Relaxed surfaces of TiVO3 (R3c)

Miller indices refer to the conventional cell with roughly a = 5.0 Å, c = 14.1 Å. A slab's termination, or an adsorbate's site, needn't be the most stable one. Unless it was free, the lattice is the bulk crystal's, which may come from another functional.

A (11-20) slab with H added as an adsorbate (1 H, 18 O, 6 Ti and 6 V atoms, net moment 1 μB), relaxed in r2SCAN+U with the first 10 atoms held:
31
Lattice="5.5039 0 0 0.8176 7.4443 0 0 0 21.714" pbc="T T F"
O 1.238 0.647 6.183
O 4.943 3.37 6.277
O 3.626 5.654 6.438
V 5.171 1.538 6.999
Ti 3.402 7.412 7.047
V 5.522 5.175 7.102
Ti 3.36 3.79 7.236
O 3.194 1.923 7.666
O 5.51 7.09 7.882
O 1.658 4.382 8.06
O 4.4 4.419 8.71
O 2.705 7.077 8.784
O 0.367 1.919 8.887
V 2.311 1.509 9.538
Ti 0.842 7.41 9.512
Ti 0.459 3.677 9.692
V 2.717 5.211 9.67
O 0.776 5.644 10.32
O 2.286 3.353 10.422
O 3.993 0.716 10.507
O 1.233 0.672 11.151
O 5.118 3.379 11.359
O 3.56 5.663 11.562
Ti 2.929 0.097 11.96
V 5.101 1.445 12.128
Ti 3.141 3.661 12.18
V 5.521 5.329 12.179
O 3.162 1.878 12.815
O 5.345 7.087 12.971
O 1.577 4.489 13.204
H 1.696 4.776 14.112

A (11-20) slab with H added as an adsorbate (1 H, 18 O, 6 Ti and 6 V atoms, net moment 1 μB), relaxed in r2SCAN+U with the first 10 atoms held:
31
Lattice="5.5039 0 0 0.8176 7.4443 0 0 0 21.714" pbc="T T F"
O 1.238 0.647 6.183
O 4.943 3.37 6.277
O 3.626 5.654 6.438
V 5.171 1.538 6.999
Ti 3.402 7.412 7.047
V 5.522 5.175 7.102
Ti 3.36 3.79 7.236
O 3.194 1.923 7.666
O 5.51 7.09 7.882
O 1.658 4.382 8.06
O 4.406 4.411 8.709
O 2.706 7.077 8.786
O 0.366 1.923 8.895
V 2.306 1.52 9.538
Ti 0.849 7.422 9.497
V 2.718 5.194 9.641
Ti 0.459 3.689 9.734
O 0.792 5.669 10.325
O 2.289 3.339 10.431
O 4.011 0.772 10.519
O 1.271 0.692 11.196
O 5.122 3.409 11.393
O 3.669 5.695 11.444
Ti 2.964 0.027 11.896
V 5.146 1.489 12.122
Ti 3.032 3.921 12.195
V 5.655 5.307 12.235
O 3.166 1.922 12.936
O 5.316 7.137 12.969
O 1.675 4.543 13.164
H 3.195 1.839 13.894

A (11-20) slab with H added as an adsorbate (1 H, 18 O, 6 Ti and 6 V atoms, net moment 1 μB), relaxed in r2SCAN+U with the first 10 atoms held:
31
Lattice="5.5039 0 0 0.8176 7.4443 0 0 0 21.714" pbc="T T F"
O 1.238 0.647 6.183
O 4.943 3.37 6.277
O 3.626 5.654 6.438
V 5.171 1.538 6.999
Ti 3.402 7.412 7.047
V 5.522 5.175 7.102
Ti 3.36 3.79 7.236
O 3.194 1.923 7.666
O 5.51 7.09 7.882
O 1.658 4.382 8.06
O 4.412 4.413 8.708
O 2.691 7.088 8.776
O 0.381 1.928 8.89
Ti 5.471 0.013 9.543
V 2.335 1.49 9.554
V 2.732 5.223 9.618
Ti 0.444 3.692 9.687
O 0.809 5.656 10.315
O 2.318 3.355 10.438
O 4.006 0.76 10.551
O 1.257 0.68 11.167
O 5.167 3.377 11.366
O 3.686 5.599 11.424
Ti 2.872 0.013 12.061
V 5.15 1.458 12.133
Ti 3.051 3.897 12.082
V 5.623 5.304 12.203
O 3.32 2.108 13.02
O 5.337 7.086 12.994
O 1.755 4.534 13.052
H 3.15 2.041 13.963

A (11-20) slab with H added as an adsorbate (1 H, 18 O, 6 Ti and 6 V atoms, net moment 1 μB), relaxed in r2SCAN+U with the first 10 atoms held:
31
Lattice="5.5039 0 0 0.8176 7.4443 0 0 0 21.714" pbc="T T F"
O 1.238 0.647 6.183
O 4.943 3.37 6.277
O 3.626 5.654 6.438
V 5.171 1.538 6.999
Ti 3.402 7.412 7.047
V 5.522 5.175 7.102
Ti 3.36 3.79 7.236
O 3.194 1.923 7.666
O 5.51 7.09 7.882
O 1.658 4.382 8.06
O 4.405 4.424 8.704
O 2.698 7.077 8.781
O 0.368 1.929 8.887
V 2.305 1.514 9.54
Ti 0.83 7.372 9.528
Ti 0.461 3.686 9.669
V 2.721 5.209 9.666
O 0.796 5.65 10.346
O 3.97 0.697 10.484
O 2.303 3.356 10.461
O 1.222 0.665 11.141
O 5.065 3.386 11.296
O 3.577 5.634 11.504
Ti 2.908 0.07 11.94
V 5.077 1.453 12.083
Ti 2.993 3.695 12.275
V 5.444 5.144 12.299
O 3.161 1.887 12.761
O 5.318 6.999 12.834
O 1.543 4.356 12.985
H 4.33 4.354 13.487

A (11-20) slab with H added as an adsorbate (1 H, 18 O, 6 Ti and 6 V atoms, net moment 1 μB), relaxed in r2SCAN+U with the first 10 atoms held:
31
Lattice="5.5039 0 0 0.8176 7.4443 0 0 0 21.714" pbc="T T F"
O 1.238 0.647 6.183
O 4.943 3.37 6.277
O 3.626 5.654 6.438
V 5.171 1.538 6.999
Ti 3.402 7.412 7.047
V 5.522 5.175 7.102
Ti 3.36 3.79 7.236
O 3.194 1.923 7.666
O 5.51 7.09 7.882
O 1.658 4.382 8.06
O 4.402 4.426 8.705
O 2.714 7.07 8.791
O 0.388 1.908 8.885
V 2.338 1.504 9.541
Ti 0.84 7.37 9.498
Ti 0.443 3.667 9.683
V 2.726 5.199 9.708
O 0.782 5.657 10.345
O 2.252 3.348 10.449
O 4.013 0.659 10.542
O 1.243 0.687 11.152
O 5.014 3.324 11.274
O 3.523 5.665 11.656
Ti 2.84 0.08 11.911
V 5.104 1.489 12.114
V 5.506 5.104 12.166
Ti 2.885 3.598 12.324
O 3.185 1.778 12.869
O 5.485 7.033 13.029
O 1.464 4.208 13.152
H 5.457 7.079 13.989

A (11-20) slab with H added as an adsorbate (1 H, 18 O, 6 Ti and 6 V atoms, net moment 1 μB), relaxed in r2SCAN+U with the first 10 atoms held:
31
Lattice="5.5039 0 0 0.8176 7.4443 0 0 0 21.714" pbc="T T F"
O 1.238 0.647 6.183
O 4.943 3.37 6.277
O 3.626 5.654 6.438
V 5.171 1.538 6.999
Ti 3.402 7.412 7.047
V 5.522 5.175 7.102
Ti 3.36 3.79 7.236
O 3.194 1.923 7.666
O 5.51 7.09 7.882
O 1.658 4.382 8.06
O 4.379 4.441 8.695
O 2.705 7.068 8.79
O 0.369 1.857 8.902
V 2.328 1.485 9.548
Ti 0.845 7.408 9.492
Ti 0.482 3.703 9.64
V 2.753 5.224 9.661
O 0.838 5.663 10.363
O 4.016 0.712 10.541
O 2.397 3.344 10.453
O 1.271 0.685 11.222
O 5.118 3.39 11.49
O 3.645 5.669 11.524
Ti 2.941 0.066 11.96
Ti 3.245 3.626 12.044
V 5.115 1.436 12.151
V 5.591 5.343 12.227
O 3.207 1.965 12.827
O 5.343 7.109 13.013
O 1.838 4.507 13.168
H 1.631 4.025 13.974

A (11-20) slab with H added as an adsorbate (1 H, 18 O, 6 Ti and 6 V atoms, net moment 1 μB), relaxed in r2SCAN+U with the first 10 atoms held:
31
Lattice="5.5039 0 0 0.8176 7.4443 0 0 0 21.714" pbc="T T F"
O 1.238 0.647 6.183
O 4.943 3.37 6.277
O 3.626 5.654 6.438
V 5.171 1.538 6.999
Ti 3.402 7.412 7.047
V 5.522 5.175 7.102
Ti 3.36 3.79 7.236
O 3.194 1.923 7.666
O 5.51 7.09 7.882
O 1.658 4.382 8.06
O 4.413 4.42 8.71
O 2.69 7.076 8.77
O 0.377 1.937 8.882
V 2.319 1.475 9.548
Ti 5.464 0.019 9.555
Ti 0.481 3.717 9.637
V 2.744 5.231 9.655
O 0.814 5.647 10.314
O 2.35 3.35 10.424
O 3.986 0.737 10.539
O 1.211 0.655 11.133
O 5.148 3.392 11.363
O 3.627 5.621 11.48
Ti 3.237 3.676 12.024
Ti 2.842 0.079 12.118
V 5.113 1.438 12.126
V 5.571 5.351 12.181
O 3.278 2.075 12.872
O 5.359 7.099 12.994
O 1.81 4.519 13.126
H 1.602 4.017 13.92

A (11-20) slab with H added as an adsorbate (1 H, 18 O, 6 Ti and 6 V atoms, net moment 1 μB), relaxed in r2SCAN+U with the first 10 atoms held:
31
Lattice="5.5039 0 0 0.8176 7.4443 0 0 0 21.714" pbc="T T F"
O 1.238 0.647 6.183
O 4.943 3.37 6.277
O 3.626 5.654 6.438
V 5.171 1.538 6.999
Ti 3.402 7.412 7.047
V 5.522 5.175 7.102
Ti 3.36 3.79 7.236
O 3.194 1.923 7.666
O 5.51 7.09 7.882
O 1.658 4.382 8.06
O 4.4 4.426 8.705
O 2.697 7.063 8.779
O 0.38 1.92 8.872
Ti 6.306 7.409 9.542
V 2.335 1.471 9.552
Ti 0.44 3.668 9.631
V 2.733 5.217 9.699
O 0.774 5.648 10.327
O 2.281 3.34 10.458
O 4.021 0.666 10.561
O 1.211 0.686 11.107
O 5.067 3.368 11.275
O 3.579 5.6 11.664
Ti 2.825 0.07 12.038
V 5.145 1.513 12.081
Ti 2.971 3.657 12.184
V 5.606 5.132 12.196
O 3.245 1.92 12.842
O 5.603 7.061 13.042
O 1.58 4.231 13.1
H 5.601 7.106 14.001

A (11-20) slab (18 O, 6 Ti and 6 V atoms), relaxed in r2SCAN+U with the first 10 atoms held:
30
Lattice="5.5039 0 0 0.8176 7.4443 0 0 0 21.714" pbc="T T F"
O 1.238 0.647 6.183
O 4.943 3.37 6.277
O 3.626 5.654 6.438
V 5.171 1.538 6.999
Ti 3.402 7.412 7.047
V 5.522 5.175 7.102
Ti 3.36 3.79 7.236
O 3.194 1.923 7.666
O 5.51 7.09 7.882
O 1.658 4.382 8.06
O 4.4 4.422 8.708
O 2.696 7.075 8.777
O 0.366 1.92 8.892
V 2.313 1.495 9.544
Ti 0.832 7.402 9.524
Ti 0.424 3.68 9.691
V 2.723 5.218 9.669
O 0.776 5.643 10.322
O 2.288 3.353 10.436
O 3.99 0.698 10.505
O 1.249 0.658 11.156
O 5.105 3.367 11.333
O 3.606 5.644 11.546
Ti 2.951 0.067 11.978
V 5.11 1.451 12.111
Ti 2.991 3.693 12.165
V 5.581 5.261 12.215
O 3.215 1.936 12.774
O 5.347 7.093 12.94
O 1.65 4.372 13.035
